Relaxed structures: P21/c As2Se3(010) on F-43m BN(110)

1 cell of As2Se3(010) on 6 of BN(110), with [100] along [1-1-2]; the film is strained by +3.5% and +2.4% in the plane and −1.2% along its normal. The learned potential PET-MAD placed the film on the substrate, for up to three pairs of terminations. DFT then relaxed up to 6 Å on each side of the interface, with the rest of the substrate held and the rest of the film rigid, and the same atoms of each slab alone.

The strained slab of P21/c As2Se3(010) alone (20 As and 30 Se atoms), relaxed in r2SCAN+rVV10:
50
Lattice="2.5531 3.6106 0 -10.2122 7.2211 0 0 0 35.84" pbc="T T F"
Se -4.545 8.075 6.533
Se 0.045 4.863 6.667
As -7.581 6.702 7.351
As -0.228 1.531 7.478
Se -3.383 4.826 7.535
Se -7.23 10.228 8.489
As -4.043 6.944 8.596
As -1.23 4.932 8.694
Se -6.321 6.623 9.388
Se -0.711 2.68 9.539
Se -3.808 4.542 11.424
Se -8.463 7.811 11.673
As -0.778 5.901 12.285
As 2.045 3.864 12.48
Se -5.012 7.824 12.5
Se -1.178 2.403 13.486
As -4.339 5.672 13.504
As -7.168 7.702 13.697
Se -2.082 6.016 14.304
Se -7.642 9.954 14.559
Se -4.579 7.989 16.343
Se 0.095 4.716 16.601
As -7.598 6.631 17.2
As -0.195 1.443 17.399
Se -3.364 4.709 17.418
As -4.043 6.862 18.42
Se -7.192 10.121 18.409
As -1.213 4.818 18.619
Se -6.3 6.522 19.227
Se -0.739 2.567 19.479
Se -3.808 4.542 21.288
Se -8.463 7.811 21.536
As -0.778 5.901 22.148
As 2.045 3.864 22.343
Se -5.012 7.824 22.363
Se -1.178 2.403 23.349
As -4.339 5.672 23.367
As -7.168 7.702 23.561
Se -2.082 6.016 24.167
Se -7.642 9.954 24.423
Se -4.585 8.101 26.311
Se 0.05 4.813 26.447
As -7.618 6.747 27.172
As -0.227 1.542 27.262
Se -3.42 4.821 27.394
Se -7.229 10.238 28.305
As -4.073 6.975 28.379
As -1.204 4.918 28.488
Se -6.345 6.651 29.204
Se -0.756 2.667 29.316
